Relaxed structures from a DFT study of these cases:
- a regular C-C bond near the interface of SiO2 on the polar faces of 4H-SiC (model 4)
- a regular C-C bond with added H near the interface of SiO2 on the polar faces of 4H-SiC (model 4)

They can include metastable forms and reference structures, such as a clean host or a free molecule. Learned potentials proposed many of the starting structures, and made any amorphous part.

A periodic cell (C92H9O62Si118, charge +1), relaxed in r2SCAN:
281
Lattice="11.0972 0 0 -0.4268 11.089 0 -0.2095 -0.4619 25.8273" pbc="T T T"
C 10.205 9.217 0.561
C 1.636 0.397 0.716
C 9.729 1.127 0.725
C 6.705 1.921 0.697
C 0.753 3.333 0.717
C 8.876 4.125 0.651
C 7.168 9.966 0.691
C 4.172 10.671 0.748
C 3.76 2.58 0.835
C 5.913 4.72 0.816
C 2.937 5.539 0.785
C -0.053 6.283 0.769
C 8.037 7.036 0.796
C 5.062 7.742 0.833
C 2.174 8.566 0.771
Si 6.307 0.156 1.26
Si 0.342 1.612 1.348
Si 8.443 2.377 1.303
Si 10.585 4.574 1.345
Si 1.67 6.793 1.309
Si 9.76 7.525 1.314
Si 0.795 9.752 1.315
Si 8.911 10.463 1.261
Si 3.34 0.847 1.379
Si 2.47 3.822 1.359
Si 7.619 5.309 1.376
Si 4.636 6.011 1.366
Si 6.762 8.243 1.388
Si 5.436 3.061 1.521
Si 3.833 8.977 1.519
C 6.341 0.135 3.204
C 0.354 1.605 3.241
C 8.462 2.356 3.22
C 10.593 4.565 3.243
C 1.653 6.798 3.227
C 9.755 7.531 3.225
C 0.786 9.732 3.222
C 8.903 10.468 3.19
C 3.346 0.853 3.272
C 2.481 3.82 3.262
C 7.616 5.301 3.269
C 4.647 6.025 3.271
C 6.768 8.263 3.275
C 5.468 3.067 3.357
C 3.801 8.993 3.355
Si 9.741 1.111 3.843
Si -0.062 6.299 3.85
Si 1.633 0.369 3.868
Si 6.771 1.84 3.888
Si 3.75 2.581 3.913
Si 0.773 3.332 3.87
Si 8.894 4.069 3.876
Si 5.916 4.806 3.913
Si 2.922 5.55 3.866
Si 8.053 7.032 3.877
Si 5.077 7.75 3.917
Si 2.066 8.506 3.886
Si 10.175 9.246 3.852
Si 7.194 9.993 3.851
Si 4.22 10.734 3.897
C -0.069 6.293 5.749
C 1.635 0.373 5.762
C 9.741 1.111 5.75
C 6.77 1.847 5.784
C 3.765 2.586 5.791
C 0.774 3.33 5.76
C 8.894 4.065 5.77
C 5.916 4.809 5.793
C 2.919 5.553 5.758
C 8.046 7.028 5.771
C 5.065 7.764 5.795
C 2.062 8.512 5.772
C 10.173 9.251 5.751
C 7.192 9.994 5.758
C 4.214 10.734 5.784
Si 11.024 -0.114 6.384
Si 8.044 0.619 6.408
Si 5.061 1.362 6.416
Si 2.053 2.103 6.393
Si 10.169 2.833 6.396
Si 7.194 3.573 6.413
Si 4.198 4.319 6.391
Si 1.208 5.057 6.375
Si 9.324 5.792 6.388
Si 6.338 6.534 6.412
Si 3.347 7.277 6.394
Si 0.354 8.018 6.388
Si 8.467 8.758 6.387
Si 5.49 9.498 6.408
Si 2.499 10.239 6.395
C 11.027 -0.107 8.286
C 8.04 0.623 8.319
C 5.06 1.361 8.32
C 2.054 2.113 8.283
C 10.167 2.831 8.307
C 7.192 3.576 8.321
C 4.2 4.316 8.276
C 1.208 5.057 8.267
C 9.317 5.79 8.288
C 6.324 6.536 8.303
C 3.346 7.278 8.286
C 0.354 8.02 8.29
C 8.464 8.757 8.29
C 5.489 9.501 8.316
C 2.502 10.242 8.294
Si 1.644 0.391 8.895
Si 9.745 1.105 8.938
Si 6.764 1.857 8.949
Si 3.764 2.596 8.89
Si 0.774 3.346 8.911
Si 8.903 4.07 8.937
Si 5.898 4.808 8.911
Si 2.918 5.544 8.88
Si -0.069 6.282 8.89
Si 8.031 7.024 8.898
Si 5.047 7.777 8.922
Si 2.071 8.514 8.9
Si 10.171 9.26 8.899
Si 7.197 9.988 8.939
Si 4.206 10.724 8.945
C 1.654 0.404 10.772
C 3.758 2.595 10.764
C 0.766 3.354 10.813
C 5.886 4.804 10.804
C 2.918 5.535 10.752
C -0.066 6.282 10.77
C 8.024 7.019 10.774
C 5.042 7.785 10.824
C 2.073 8.514 10.785
C 10.178 9.264 10.787
C 9.741 1.099 10.857
C 6.762 1.863 10.88
C 8.904 4.072 10.857
C 7.201 9.989 10.854
C 4.209 10.725 10.871
Si 9.748 7.521 11.341
Si 3.355 0.9 11.44
Si 0.365 1.619 11.411
Si 5.428 3.083 11.419
Si 2.487 3.815 11.403
Si 7.591 5.293 11.424
Si 4.601 6.053 11.398
Si 1.65 6.771 11.361
Si 6.764 8.255 11.434
Si 0.802 9.769 11.373
Si 6.355 0.129 11.486
Si 8.484 2.35 11.487
Si 10.609 4.598 11.499
Si 3.75 8.998 11.496
Si 8.911 10.45 11.515
C 1.68 6.729 13.207
C 9.74 7.516 13.163
C 0.844 9.82 13.222
C 0.384 1.622 13.274
C 5.1 3.17 13.324
C 2.557 3.717 13.306
C 7.544 5.261 13.315
C 4.565 6.083 13.273
C 6.772 8.223 13.331
C 6.384 0.088 13.412
C 3.402 1.07 13.365
C 8.556 2.355 13.43
C 10.626 4.627 13.52
C 3.732 9.021 13.486
C 8.928 10.408 13.567
C 3.662 2.659 13.78
Si 8.096 7.003 13.838
Si 1.687 0.431 13.889
H 5.712 2.477 13.94
Si 5.77 4.862 13.916
Si 2.899 5.499 13.883
Si 9.876 1.075 14.017
Si 0.826 3.313 13.982
Si -0.006 6.495 13.957
Si 5.066 7.74 13.953
Si 1.896 8.449 13.955
Si 10.355 9.103 13.962
Si 4.188 10.795 14.02
Si 8.86 4.136 14.058
Si 7.167 9.866 14.092
Si 7.139 1.552 14.171
H 3.665 2.674 14.875
C 0.377 8.024 15.178
O 8.418 6.969 15.45
O 1.537 0.477 15.539
O 5.632 4.919 15.545
O 2.806 5.444 15.512
O 10.097 1.19 15.649
O 0.876 3.039 15.624
O 5.348 7.519 15.566
O 7.099 1.835 15.734
O 8.576 4.346 15.676
O 6.774 9.829 15.712
O 4.288 10.718 15.66
Si 0.5 1.554 16.213
H 0.369 8.08 16.26
Si 8.434 5.748 16.525
Si 5.582 6.226 16.539
Si 5.464 10.177 16.657
Si 2.885 5.477 17.128
Si 6.783 1.792 17.342
O 7.018 6.034 17.32
O 9.762 5.738 17.426
O 1.423 6.046 17.545
O 4.271 6.283 17.492
O 6.323 0.294 17.631
O 5.55 2.797 17.552
O 0.571 1.479 17.798
O 4.862 9.159 17.779
O 3.24 4.073 17.854
O 8.06 2.021 18.295
Si -0.037 6.198 18.261
Si 4.5 3.398 18.637
O -0.338 7.765 18.566
O 10.507 10.383 19.146
Si 0.257 0.87 19.264
Si 4.587 9.588 19.342
O 3.957 -0.283 19.465
O 3.775 2.263 19.477
O 5.445 4.282 19.635
O 0.022 5.239 19.581
Si -0.011 8.948 19.624
O 1.591 9.008 19.763
O 10.151 1.77 19.885
Si 8.535 1.97 19.867
O 5.976 9.964 20.017
O 1.614 0.922 20.138
Si 3.231 0.952 20.204
O 2.228 6.464 20.237
O 4.028 8.34 20.213
O 7.954 3.383 20.45
Si 2.52 8.013 20.64
O 7.952 0.755 20.771
Si 1.069 5.451 20.783
Si 6.452 3.887 20.865
O 8.275 9.282 20.95
O 10.583 8.466 21.087
Si 7.072 10.33 21.108
O 1.807 4.151 21.413
O 5.804 2.597 21.584
O 8.562 6.746 21.723
O 3.67 1.068 21.766
Si 9.161 8.248 21.806
O 6.522 5.149 21.868
O 0.387 6.17 22.062
O 2.135 8.208 22.216
Si 4.582 2.159 22.527
O 6.549 10.063 22.617
Si 7.476 6.107 22.751
O 3.793 3.508 22.949
Si 2.449 4.368 22.91
Si 1.389 7.02 23.051
O 2.618 5.95 23.308
O 6.624 7.374 23.382
O 9.19 8.548 23.412
Si 6.238 8.94 23.747
O 5.211 1.541 23.892
O 8.223 5.176 23.89
O 4.631 9.035 23.958
O 2.962 -0.336 24.149
O 0.976 1.434 24.114
O 7.653 2.55 24.055
O 10.12 3.272 24.096
O 1.482 3.923 24.098
O -0.024 10.058 24.079
O 0.333 7.466 24.196
Si 10.373 8.679 24.525
Si 8.648 3.738 24.582
Si 1.463 0.009 24.685
Si 0.467 2.851 24.698
Si 6.271 2.28 24.87
Si 3.459 9.634 24.882
O 7.035 9.458 25.064
O 5.737 3.84 25.224
O 2.448 8.335 25.21
H 9.525 0.676 25.452
H 2.764 5.088 25.521
H -0.267 5.804 25.501
H 7.787 6.576 25.532
H 3.617 2.13 25.568
H 4.794 7.286 25.568

A periodic cell (C92H9O62Si118, charge +1), relaxed in r2SCAN:
281
Lattice="11.0972 0 0 -0.4268 11.089 0 -0.2095 -0.4619 25.8273" pbc="T T T"
C 8.884 4.122 0.64
C 10.212 9.215 0.553
C 1.645 0.394 0.708
C 9.738 1.123 0.716
C 6.712 1.917 0.685
C 0.761 3.33 0.71
C 7.177 9.963 0.683
C 4.181 10.667 0.74
C 3.769 2.575 0.828
C 5.921 4.716 0.807
C 2.947 5.535 0.777
C -0.043 6.28 0.76
C 8.046 7.032 0.786
C 5.072 7.737 0.825
C 2.183 8.562 0.763
Si 6.316 0.152 1.251
Si 0.351 1.609 1.34
Si 8.451 2.373 1.292
Si 10.593 4.57 1.336
Si 1.68 6.789 1.3
Si 9.77 7.521 1.304
Si 0.804 9.748 1.305
Si 8.92 10.459 1.253
Si 3.349 0.842 1.371
Si 2.479 3.818 1.351
Si 7.628 5.305 1.366
Si 4.645 6.007 1.358
Si 6.772 8.238 1.379
Si 5.446 3.057 1.512
Si 3.843 8.972 1.51
C 6.352 0.129 3.195
C 0.366 1.6 3.233
C 8.473 2.351 3.211
C 10.604 4.56 3.234
C 1.664 6.792 3.219
C 9.766 7.526 3.216
C 0.798 9.728 3.213
C 8.915 10.463 3.181
C 3.357 0.848 3.265
C 5.479 3.061 3.349
C 2.492 3.815 3.255
C 7.626 5.296 3.261
C 4.658 6.019 3.263
C 6.779 8.257 3.265
C 3.813 8.988 3.348
Si 9.753 1.105 3.834
Si -0.052 6.294 3.841
Si 10.187 9.241 3.844
Si 7.206 9.987 3.841
Si 1.644 0.365 3.861
Si 6.782 1.834 3.88
Si 3.761 2.575 3.906
Si 0.784 3.327 3.863
Si 8.905 4.064 3.866
Si 5.927 4.8 3.905
Si 2.934 5.544 3.859
Si 8.064 7.026 3.868
Si 5.088 7.744 3.909
Si 2.078 8.501 3.877
Si 4.232 10.729 3.89
C 9.755 1.104 5.741
C -0.057 6.287 5.74
C 10.187 9.246 5.744
C 7.205 9.985 5.747
C 1.649 0.369 5.756
C 6.782 1.838 5.777
C 3.777 2.581 5.786
C 0.787 3.324 5.754
C 8.906 4.058 5.76
C 5.927 4.8 5.786
C 2.932 5.546 5.752
C 8.057 7.021 5.762
C 5.078 7.755 5.787
C 2.074 8.506 5.764
C 4.228 10.727 5.779
Si 8.06 0.609 6.396
Si 5.071 1.356 6.411
Si 2.067 2.099 6.391
Si 10.181 2.826 6.387
Si 7.206 3.565 6.403
Si 4.21 4.311 6.387
Si 1.22 5.052 6.367
Si 9.336 5.785 6.378
Si 6.351 6.523 6.405
Si 3.36 7.271 6.385
Si 0.366 8.012 6.379
Si 8.482 8.75 6.379
Si 5.505 9.488 6.398
Si 2.511 10.233 6.386
Si 10.612 10.97 6.378
C -0.05 -0.111 8.284
C 8.061 0.607 8.302
C 5.071 1.355 8.319
C 2.071 2.111 8.287
C 10.178 2.824 8.296
C 7.205 3.563 8.308
C 4.212 4.309 8.277
C 1.219 5.053 8.258
C 9.329 5.782 8.277
C 6.338 6.519 8.299
C 3.359 7.274 8.277
C 0.368 8.014 8.28
C 8.483 8.746 8.282
C 5.507 9.486 8.305
C 2.516 10.238 8.284
Si 1.665 0.389 8.894
Si 9.761 1.099 8.932
Si 6.787 1.838 8.931
Si 3.779 2.594 8.904
Si 0.781 3.343 8.903
Si 8.912 4.063 8.925
Si 5.913 4.788 8.909
Si 2.928 5.542 8.871
Si -0.06 6.278 8.879
Si 8.046 7.014 8.89
Si 5.062 7.761 8.914
Si 2.083 8.511 8.887
Si 10.189 9.256 8.894
Si 7.217 9.975 8.928
Si 4.224 10.709 8.927
C 2.923 5.54 10.74
C 1.683 0.408 10.785
C 6.794 1.829 10.838
C 3.774 2.599 10.808
C 0.768 3.356 10.799
C 8.908 4.067 10.84
C 5.901 4.771 10.812
C -0.06 6.283 10.76
C 8.037 7.007 10.767
C 5.06 7.755 10.819
C 2.084 8.517 10.772
C 10.2 9.265 10.783
C 7.226 9.969 10.838
C 4.235 10.698 10.844
C 9.762 1.095 10.85
Si 1.652 6.781 11.346
Si 9.758 7.524 11.334
Si 3.406 0.876 11.415
Si 0.381 1.626 11.415
Si 5.483 3.03 11.424
Si 2.472 3.84 11.402
Si 7.599 5.284 11.423
Si 4.613 6.017 11.396
Si 6.781 8.242 11.429
Si 0.822 9.775 11.377
Si 6.38 0.1 11.472
Si 8.5 2.344 11.481
Si 10.601 4.602 11.486
Si 3.768 8.967 11.472
Si 8.928 10.448 11.511
C 1.652 6.802 13.188
C 9.736 7.541 13.155
C 0.866 9.862 13.232
C 0.394 1.649 13.281
C 2.335 3.953 13.277
C 7.527 5.262 13.313
C 4.577 5.991 13.274
C 6.785 8.224 13.324
C 6.404 0.077 13.386
C 3.529 0.977 13.361
C 8.517 2.354 13.415
C 5.382 2.908 13.371
C 10.56 4.662 13.502
C 3.75 8.935 13.459
C 8.943 10.419 13.549
H 3.06 3.285 13.756
Si 8.097 7.004 13.835
Si 1.708 0.462 13.915
C 4.259 2.132 13.923
Si 5.798 4.751 13.942
Si 2.854 5.603 13.887
Si -0.024 6.523 13.948
Si 5.108 7.667 13.938
Si 9.83 1.096 14.013
Si 6.871 1.768 14.043
Si 0.727 3.374 13.982
Si 8.828 4.129 14.036
Si 1.887 8.476 13.958
Si 10.355 9.131 13.951
Si 4.289 10.635 14.002
Si 7.183 9.895 14.075
H 4.095 2.285 14.998
C 0.37 8.047 15.176
O 8.433 6.955 15.444
O 2.797 5.521 15.513
O 1.58 0.556 15.553
O 10.096 1.188 15.644
O 0.82 3.093 15.62
O 5.605 4.856 15.561
O 5.378 7.466 15.551
O 4.305 10.62 15.636
O 6.979 1.877 15.658
O 8.569 4.329 15.662
O 6.806 9.814 15.7
Si 0.484 1.596 16.208
H 0.344 8.104 16.257
Si 8.443 5.727 16.512
Si 5.586 6.182 16.539
Si 5.504 10.156 16.65
Si 2.878 5.506 17.13
Si 6.75 1.814 17.266
O 7.026 5.997 17.306
O 9.772 5.722 17.41
O 4.284 6.276 17.5
O 6.322 0.307 17.591
O 5.498 2.784 17.553
O 1.421 6.082 17.553
O 0.576 1.503 17.79
O 3.21 4.085 17.834
O 4.897 9.152 17.781
O 8.03 2.045 18.231
Si -0.046 6.206 18.258
Si 4.462 3.403 18.63
O -0.37 7.769 18.561
O 10.494 10.392 19.118
Si 0.241 0.88 19.246
Si 4.578 9.601 19.33
O 3.94 -0.27 19.431
O 3.72 2.285 19.479
O 5.408 4.291 19.626
O 0.015 5.245 19.576
Si -0.028 8.959 19.608
O 1.576 9.008 19.741
O 10.124 1.783 19.837
Si 8.506 1.981 19.804
O 5.949 9.991 20.029
O 1.59 0.916 20.138
Si 3.209 0.954 20.192
O 2.224 6.467 20.231
O 4.013 8.354 20.197
O 7.926 3.39 20.398
Si 2.508 8.02 20.625
O 7.945 0.767 20.729
Si 6.433 3.894 20.84
Si 1.062 5.456 20.777
O 8.259 9.285 20.936
O 10.574 8.488 21.076
Si 7.067 10.348 21.097
O 1.795 4.154 21.407
O 5.793 2.603 21.567
O 8.566 6.752 21.71
O 3.666 1.061 21.751
O 6.523 5.152 21.848
Si 9.153 8.258 21.794
O 0.381 6.181 22.053
O 2.127 8.218 22.202
Si 4.575 2.157 22.511
O 6.562 10.082 22.616
Si 7.478 6.107 22.733
O 3.782 3.503 22.94
Si 2.444 4.372 22.9
Si 1.387 7.027 23.039
O 2.617 5.955 23.293
O 6.63 7.38 23.365
O 9.191 8.557 23.4
Si 6.248 8.946 23.735
O 5.212 1.542 23.877
O 8.223 5.172 23.873
O 4.641 9.038 23.948
O 7.656 2.547 24.044
O 2.969 -0.341 24.141
O 0.995 1.438 24.106
O 10.123 3.264 24.088
O 1.477 3.934 24.093
O -0.023 10.065 24.073
O 0.336 7.472 24.188
Si 10.374 8.684 24.514
Si 8.651 3.735 24.569
Si 1.471 0.009 24.677
Si 0.473 2.852 24.69
Si 6.274 2.277 24.857
Si 3.467 9.63 24.873
O 7.045 9.455 25.056
O 5.741 3.836 25.216
O 2.458 8.331 25.201
H 9.536 0.672 25.443
H 2.774 5.082 25.513
H -0.257 5.801 25.493
H 7.797 6.571 25.522
H 3.625 2.125 25.561
H 4.804 7.282 25.559

A periodic cell (C92H9O62Si118, net moment 1 μB), relaxed in r2SCAN:
281
Lattice="11.0972 0 0 -0.4268 11.089 0 -0.2095 -0.4619 25.8273" pbc="T T T"
C 8.885 4.118 0.639
C 10.213 9.211 0.551
C 1.646 0.39 0.707
C 9.738 1.119 0.715
C 6.712 1.913 0.683
C 0.762 3.326 0.708
C 7.178 9.958 0.683
C 4.182 10.663 0.738
C 3.769 2.571 0.826
C 5.922 4.712 0.806
C 2.947 5.531 0.775
C -0.043 6.276 0.758
C 8.047 7.028 0.785
C 5.072 7.733 0.823
C 2.184 8.558 0.761
Si 6.317 0.148 1.253
Si 0.352 1.605 1.341
Si 8.451 2.369 1.293
Si 10.594 4.566 1.338
Si 1.681 6.785 1.302
Si 9.77 7.517 1.305
Si 0.805 9.744 1.306
Si 8.921 10.455 1.255
Si 3.35 0.838 1.373
Si 2.48 3.814 1.353
Si 7.628 5.301 1.368
Si 4.646 6.003 1.36
Si 6.772 8.234 1.381
Si 5.446 3.053 1.513
Si 3.843 8.968 1.511
C 6.353 0.126 3.194
C 0.366 1.597 3.231
C 8.472 2.347 3.209
C 10.604 4.555 3.233
C 1.665 6.788 3.217
C 9.766 7.523 3.214
C 0.798 9.724 3.212
C 8.915 10.459 3.18
C 3.357 0.844 3.264
C 5.479 3.057 3.347
C 2.492 3.811 3.253
C 7.626 5.292 3.259
C 4.658 6.015 3.262
C 6.779 8.254 3.264
C 3.813 8.984 3.346
Si 9.752 1.101 3.837
Si -0.051 6.29 3.844
Si 10.187 9.237 3.846
Si 7.206 9.983 3.845
Si 1.645 0.361 3.864
Si 6.782 1.83 3.884
Si 3.761 2.571 3.91
Si 0.785 3.322 3.867
Si 8.905 4.06 3.869
Si 5.927 4.796 3.909
Si 2.934 5.54 3.863
Si 8.064 7.022 3.87
Si 5.088 7.74 3.912
Si 2.078 8.497 3.88
Si 4.232 10.725 3.894
C 9.754 1.101 5.739
C -0.057 6.283 5.737
C 10.186 9.242 5.741
C 7.205 9.982 5.745
C 1.649 0.366 5.754
C 6.781 1.834 5.775
C 3.777 2.577 5.785
C 0.787 3.319 5.753
C 8.905 4.054 5.757
C 5.926 4.796 5.785
C 2.932 5.542 5.751
C 8.057 7.017 5.76
C 5.078 7.752 5.785
C 2.074 8.503 5.761
C 4.227 10.724 5.777
Si 8.059 0.606 6.402
Si 5.071 1.353 6.419
Si 2.069 2.095 6.398
Si 10.18 2.822 6.391
Si 7.206 3.561 6.409
Si 4.21 4.306 6.395
Si 1.22 5.048 6.371
Si 9.335 5.781 6.382
Si 6.35 6.52 6.409
Si 3.36 7.268 6.388
Si 0.366 8.009 6.382
Si 8.481 8.747 6.382
Si 5.504 9.485 6.404
Si 2.511 10.23 6.391
Si 10.611 10.966 6.383
C -0.051 -0.115 8.28
C 8.059 0.605 8.302
C 5.071 1.351 8.321
C 2.072 2.108 8.288
C 10.177 2.821 8.293
C 7.205 3.559 8.307
C 4.212 4.303 8.278
C 1.218 5.049 8.255
C 9.329 5.778 8.274
C 6.338 6.516 8.296
C 3.359 7.271 8.273
C 0.367 8.011 8.276
C 8.481 8.744 8.278
C 5.505 9.484 8.304
C 2.515 10.235 8.282
Si 1.664 0.385 8.902
Si 9.759 1.095 8.938
Si 6.784 1.836 8.945
Si 3.781 2.589 8.925
Si 0.781 3.338 8.908
Si 8.911 4.058 8.931
Si 5.913 4.785 8.918
Si 2.929 5.538 8.876
Si -0.06 6.273 8.883
Si 8.044 7.011 8.894
Si 5.062 7.758 8.919
Si 2.083 8.508 8.891
Si 10.187 9.253 8.897
Si 7.215 9.973 8.935
Si 4.222 10.707 8.941
C 2.924 5.537 10.736
C 1.68 0.404 10.78
C 9.761 1.091 10.846
C 6.789 1.83 10.841
C 3.775 2.595 10.821
C 0.765 3.351 10.794
C 8.908 4.064 10.837
C 5.902 4.77 10.808
C -0.06 6.279 10.756
C 8.037 7.005 10.764
C 5.06 7.753 10.814
C 2.083 8.513 10.768
C 10.197 9.261 10.778
C 7.223 9.968 10.836
C 4.229 10.697 10.845
Si 1.653 6.777 11.346
Si 9.757 7.52 11.334
Si 0.38 1.621 11.419
Si 2.469 3.837 11.411
Si 7.598 5.281 11.425
Si 4.614 6.014 11.4
Si 6.779 8.241 11.431
Si 0.821 9.772 11.376
Si 6.374 0.1 11.484
Si 3.397 0.874 11.454
Si 8.498 2.339 11.491
Si 5.481 3.035 11.465
Si 10.601 4.596 11.49
Si 3.768 8.964 11.481
Si 8.926 10.446 11.515
C 1.653 6.797 13.183
C 9.736 7.537 13.151
C 0.863 9.856 13.224
C 0.391 1.644 13.279
C 2.337 3.947 13.266
C 7.53 5.263 13.309
C 4.578 5.991 13.272
C 6.784 8.222 13.323
C 6.399 0.077 13.386
C 3.52 0.92 13.379
C 8.53 2.344 13.414
C 5.44 2.913 13.391
C 10.561 4.658 13.498
C 3.757 8.917 13.453
C 8.942 10.416 13.544
H 3.086 3.248 13.695
Si 8.095 7.001 13.828
Si 1.727 0.467 13.896
Si 5.788 4.729 13.922
Si 2.856 5.586 13.872
Si -0.023 6.517 13.94
Si 5.099 7.663 13.929
Si 1.894 8.473 13.945
Si 10.357 9.13 13.944
Si 9.83 1.1 14.005
Si 6.845 1.799 14.02
C 4.269 2.114 13.993
Si 0.739 3.369 13.969
Si 8.828 4.119 14.026
Si 4.257 10.645 13.983
Si 7.174 9.904 14.069
H 4.132 2.24 15.066
C 0.373 8.043 15.168
O 8.434 6.956 15.439
O 1.573 0.544 15.542
O 5.612 4.861 15.549
O 2.794 5.521 15.505
O 5.377 7.471 15.548
O 10.094 1.181 15.641
O 7.006 1.867 15.649
O 0.817 3.091 15.613
O 4.29 10.569 15.625
O 8.577 4.327 15.658
O 6.815 9.815 15.702
Si 0.486 1.589 16.186
H 0.35 8.102 16.25
Si 8.443 5.725 16.499
Si 5.591 6.18 16.521
Si 5.496 10.146 16.629
Si 2.885 5.5 17.114
Si 6.752 1.801 17.24
O 7.028 5.997 17.301
O 9.769 5.724 17.41
O 4.291 6.266 17.493
O 6.285 0.307 17.578
O 5.526 2.801 17.555
O 1.431 6.079 17.557
O 0.578 1.5 17.775
O 3.211 4.082 17.834
O 4.912 9.141 17.784
O 8.029 2.007 18.227
Si -0.041 6.203 18.244
Si 4.473 3.406 18.615
O -0.365 7.764 18.567
O 10.502 10.39 19.119
Si 0.247 0.883 19.228
Si 4.586 9.602 19.319
O 3.937 -0.277 19.43
O 3.741 2.281 19.47
O 5.402 4.295 19.631
O 0.021 5.245 19.57
Si -0.022 8.957 19.605
O 1.581 9.003 19.744
O 10.128 1.78 19.83
Si 8.509 1.969 19.791
O 5.945 10.006 20.036
O 1.595 0.923 20.125
Si 3.215 0.956 20.178
O 2.239 6.465 20.236
O 4.023 8.358 20.2
O 7.927 3.381 20.383
Si 2.519 8.02 20.622
O 7.962 0.764 20.742
Si 6.438 3.889 20.829
Si 1.069 5.456 20.767
O 8.252 9.274 20.934
O 10.578 8.495 21.078
Si 7.069 10.349 21.098
O 1.796 4.153 21.404
O 5.802 2.602 21.569
O 3.667 1.065 21.743
O 8.577 6.747 21.713
O 6.535 5.146 21.842
Si 9.157 8.257 21.791
O 0.386 6.181 22.045
O 2.135 8.216 22.202
Si 4.578 2.157 22.503
O 6.568 10.079 22.619
Si 7.485 6.102 22.73
O 3.785 3.503 22.935
Si 2.445 4.369 22.896
Si 1.39 7.025 23.033
O 2.617 5.952 23.293
O 6.634 7.375 23.36
O 9.192 8.557 23.399
Si 6.252 8.941 23.734
O 5.21 1.542 23.872
O 8.227 5.168 23.872
O 4.644 9.033 23.947
O 7.657 2.544 24.044
O 2.971 -0.345 24.14
O 0.996 1.433 24.106
O 10.124 3.259 24.088
O 1.479 3.928 24.088
O -0.02 10.061 24.072
O 0.336 7.469 24.182
Si 10.375 8.68 24.513
Si 8.652 3.731 24.57
Si 1.474 0.005 24.677
Si 0.474 2.847 24.69
Si 6.273 2.274 24.855
Si 3.47 9.626 24.873
O 7.047 9.447 25.056
O 5.742 3.834 25.214
O 2.459 8.327 25.199
H 9.536 0.667 25.442
H 2.775 5.078 25.512
H -0.256 5.797 25.491
H 7.797 6.567 25.521
H 3.625 2.121 25.559
H 4.805 7.277 25.558
